Relaxed structures from a DFT study of these cases:
- Ti (P63/mmc)
- pseudomorphic Ti on Al(111)

They can include metastable forms and reference structures, such as a clean host or a free molecule. Learned potentials proposed many of the starting structures, and made any amorphous part.

Whole layers (Al8Ti, net moment 1.4 μB), relaxed in r2SCAN+rVV10 with the first 2 atoms held:
9
Lattice="2.821 0 0 1.4105 2.4431 0 0 0 38.1" pbc="T T F"
Al 1.41 0.814 2
Al 2.821 1.629 4.303
Al 2.821 0.001 6.608
Al 1.411 0.815 8.924
Al 2.821 1.63 11.228
Al 2.821 0.002 13.546
Al 1.411 0.817 15.841
Al 2.821 1.632 18.167
Ti 2.821 0.003 20.421

Whole layers (Al8Ti, net moment 1.4 μB), relaxed in r2SCAN+rVV10 with the first 2 atoms held:
9
Lattice="2.821 0 0 1.4105 2.4431 0 0 0 38.1" pbc="T T F"
Al 1.41 0.814 2
Al 2.821 1.629 4.303
Al 2.821 0.002 6.605
Al 1.41 0.818 8.915
Al 2.821 1.633 11.224
Al 2.821 0.006 13.533
Al 1.411 0.822 15.846
Al 2.821 1.639 18.139
Ti 1.41 0.825 20.38

Whole layers (Al8Ti, net moment 1.2 μB), relaxed in PBEsol with the first 2 atoms held:
9
Lattice="2.8386 0 0 1.4193 2.4583 0 0 0 38.337" pbc="T T F"
Al 1.419 0.819 2.012
Al 2.839 1.639 4.33
Al 2.839 0.001 6.64
Al 1.419 0.821 8.961
Al 2.839 1.641 11.281
Al 2.839 0.003 13.601
Al 1.419 0.823 15.926
Al 2.839 1.643 18.226
Ti 1.419 0.824 20.449

Whole layers (Al8Ti, net moment 1.2 μB), relaxed in rev-vdW-DF2 with the first 2 atoms held:
9
Lattice="2.8594 0 0 1.4297 2.4763 0 0 0 38.6185" pbc="T T F"
Al 1.43 0.826 2.027
Al 2.859 1.651 4.362
Al 1.43 2.474 6.685
Al 1.43 0.821 9.02
Al 2.859 1.645 11.357
Al 1.43 2.47 13.692
Al 1.43 0.818 16.03
Al 2.859 1.645 18.34
Ti 1.43 0.82 20.575

Whole layers (Al8Ti, net moment 1.3 μB), relaxed in RPBE with the first 2 atoms held:
9
Lattice="2.8748 0 0 1.4374 2.4897 0 0 0 38.8269" pbc="T T F"
Al 1.437 0.83 2.038
Al 2.875 1.66 4.385
Al 2.875 0.001 6.723
Al 1.437 0.832 9.072
Al 2.875 1.663 11.421
Al 2.875 0.004 13.77
Al 1.437 0.835 16.121
Al 2.875 1.666 18.449
Ti 1.437 0.837 20.714

Whole layers (Al8Ti2, net moment 1 μB), relaxed in r2SCAN+rVV10 with the first 2 atoms held:
10
Lattice="2.821 0 0 1.4105 2.4431 0 0 0 38.1" pbc="T T F"
Al 1.41 0.814 2
Al 2.821 1.629 4.303
Al 1.411 2.441 6.611
Al 1.411 0.811 8.922
Al 2.821 1.624 11.228
Al 1.411 2.436 13.536
Al 1.41 0.806 15.863
Al 2.821 1.619 18.153
Ti 1.41 0.804 20.466
Ti 2.821 1.617 22.695

Whole layers (Al8Ti2, net moment 1.1 μB), relaxed in r2SCAN+rVV10 with the first 2 atoms held:
10
Lattice="2.821 0 0 1.4105 2.4431 0 0 0 38.1" pbc="T T F"
Al 1.41 0.814 2
Al 2.821 1.629 4.303
Al 0 0 6.613
Al 1.41 0.814 8.928
Al 2.821 1.628 11.237
Al 1.411 2.442 13.546
Al 1.411 0.813 15.876
Al 2.821 1.628 18.17
Ti 1.41 0.813 20.483
Ti 1.41 2.442 22.712

Whole layers (Al8Ti2, net moment 0.3 μB), relaxed in PBEsol with the first 2 atoms held:
10
Lattice="2.8386 0 0 1.4193 2.4583 0 0 0 38.337" pbc="T T F"
Al 1.419 0.819 2.012
Al 2.839 1.639 4.33
Al 0 0 6.65
Al 1.419 0.819 8.977
Al 2.839 1.639 11.299
Al 1.419 2.458 13.62
Al 1.42 0.819 15.96
Al 2.839 1.638 18.266
Ti 1.419 0.819 20.559
Ti 1.42 2.458 22.719

Whole layers (Al8Ti2, net moment 0.2 μB), relaxed in rev-vdW-DF2 with the first 2 atoms held:
10
Lattice="2.8594 0 0 1.4297 2.4763 0 0 0 38.6185" pbc="T T F"
Al 1.43 0.826 2.027
Al 2.859 1.651 4.362
Al 1.43 2.476 6.695
Al 1.43 0.824 9.036
Al 2.859 1.65 11.373
Al 1.43 2.475 13.709
Al 1.43 0.823 16.064
Al 2.859 1.648 18.379
Ti 1.43 0.823 20.681
Ti 1.43 2.473 22.85

Whole layers (Al8Ti2, net moment 0.9 μB), relaxed in RPBE with the first 2 atoms held:
10
Lattice="2.8748 0 0 1.4374 2.4897 0 0 0 38.8269" pbc="T T F"
Al 1.437 0.83 2.038
Al 2.875 1.66 4.385
Al 0 0 6.732
Al 1.438 0.83 9.087
Al 2.875 1.661 11.438
Al 2.875 0.001 13.787
Al 1.438 0.831 16.157
Al 2.875 1.661 18.489
Ti 1.438 0.832 20.824
Ti 2.875 0.002 23.062

Whole layers (Al8Ti3, net moment 1.4 μB), relaxed in r2SCAN+rVV10 with the first 2 atoms held:
11
Lattice="2.821 0 0 1.4105 2.4431 0 0 0 38.1" pbc="T T F"
Al 1.41 0.814 2
Al 2.821 1.629 4.303
Al 2.821 0.001 6.608
Al 1.411 0.817 8.919
Al 2.821 1.63 11.229
Al 2.821 0.004 13.537
Al 1.411 0.821 15.858
Al 2.821 1.636 18.145
Ti 1.41 0.821 20.43
Ti 2.821 0.006 22.854
Ti 1.41 0.818 25.126

Whole layers (Al8Ti3, net moment 1.3 μB), relaxed in r2SCAN+rVV10 with the first 2 atoms held:
11
Lattice="2.821 0 0 1.4105 2.4431 0 0 0 38.1" pbc="T T F"
Al 1.41 0.814 2
Al 2.821 1.629 4.303
Al 0 0 6.609
Al 1.411 0.814 8.922
Al 2.821 1.628 11.231
Al 1.411 2.442 13.541
Al 1.411 0.813 15.862
Al 2.821 1.627 18.152
Ti 1.41 0.813 20.438
Ti 1.41 2.441 22.841
Ti 2.821 1.627 25.111

Whole layers (Al8Ti3), relaxed in PBEsol with the first 2 atoms held:
11
Lattice="2.8386 0 0 1.4193 2.4583 0 0 0 38.337" pbc="T T F"
Al 1.419 0.819 2.012
Al 2.839 1.639 4.33
Al 0 0 6.641
Al 1.419 0.819 8.96
Al 2.839 1.639 11.278
Al 1.419 2.458 13.596
Al 1.419 0.819 15.921
Al 2.839 1.638 18.211
Ti 1.419 0.819 20.485
Ti 1.419 2.458 22.847
Ti 1.419 0.819 25.033

Whole layers (Al8Ti3), relaxed in rev-vdW-DF2 with the first 2 atoms held:
11
Lattice="2.8594 0 0 1.4297 2.4763 0 0 0 38.6185" pbc="T T F"
Al 1.43 0.826 2.027
Al 2.859 1.651 4.362
Al 0 0 6.686
Al 1.43 0.826 9.02
Al 2.859 1.652 11.355
Al 2.859 0.001 13.688
Al 1.43 0.826 16.027
Al 2.859 1.652 18.326
Ti 1.43 0.827 20.611
Ti 2.859 0.002 22.979
Ti 1.43 0.827 25.177

Whole layers (Al8Ti3, net moment 0.9 μB), relaxed in RPBE with the first 2 atoms held:
11
Lattice="2.8748 0 0 1.4374 2.4897 0 0 0 38.8269" pbc="T T F"
Al 1.437 0.83 2.038
Al 2.875 1.66 4.385
Al 1.437 2.488 6.726
Al 1.437 0.828 9.076
Al 2.875 1.656 11.427
Al 1.438 2.485 13.774
Al 1.438 0.824 16.131
Al 2.875 1.653 18.452
Ti 1.438 0.822 20.766
Ti 1.438 2.482 23.202
Ti 1.438 0.821 25.48

Whole layers (Al8Ti), relaxed in r2SCAN+rVV10 with the first 2 atoms held:
9
Lattice="2.821 0 0 1.4105 2.4431 0 0 0 38.1" pbc="T T F"
Al 1.41 0.814 2
Al 2.821 1.629 4.303
Al 1.411 2.443 6.591
Al 1.411 0.814 8.896
Al 2.821 1.627 11.203
Al 1.411 2.442 13.481
Al 1.411 0.813 15.799
Ti 2.821 1.627 18.074
Al 1.41 2.441 20.402

Whole layers (Al8Ti), relaxed in r2SCAN+rVV10 with the first 2 atoms held:
9
Lattice="2.821 0 0 1.4105 2.4431 0 0 0 38.1" pbc="T T F"
Al 1.41 0.814 2
Al 2.821 1.629 4.303
Al 0 0 6.591
Al 1.411 0.814 8.896
Al 2.821 1.628 11.204
Al 1.411 2.442 13.483
Al 1.41 0.814 15.803
Ti 2.821 1.628 18.081
Al 1.41 0.814 20.412

Whole layers (Al8Ti), relaxed in PBEsol with the first 2 atoms held:
9
Lattice="2.8386 0 0 1.4193 2.4583 0 0 0 38.337" pbc="T T F"
Al 1.419 0.819 2.012
Al 2.839 1.639 4.33
Al 2.839 0.002 6.627
Al 1.419 0.824 8.943
Al 2.838 1.646 11.261
Al 2.838 0.009 13.547
Al 1.419 0.831 15.873
Ti 2.838 1.652 18.125
Al 2.838 0.013 20.431

Whole layers (Al8Ti), relaxed in rev-vdW-DF2 with the first 2 atoms held:
9
Lattice="2.8594 0 0 1.4297 2.4763 0 0 0 38.6185" pbc="T T F"
Al 1.43 0.826 2.027
Al 2.859 1.651 4.362
Al 2.859 0.004 6.671
Al 1.43 0.834 9.002
Al 2.859 1.665 11.339
Al 2.859 0.016 13.635
Al 1.43 0.846 15.972
Ti 2.859 1.673 18.23
Al 2.859 0.022 20.549

Whole layers (Al8Ti), relaxed in RPBE with the first 2 atoms held:
9
Lattice="2.8748 0 0 1.4374 2.4897 0 0 0 38.8269" pbc="T T F"
Al 1.437 0.83 2.038
Al 2.875 1.66 4.385
Al 2.875 0.001 6.708
Al 1.437 0.832 9.051
Al 2.875 1.662 11.4
Al 2.875 0.003 13.712
Al 1.437 0.834 16.061
Ti 2.875 1.664 18.353
Al 2.875 0.005 20.705
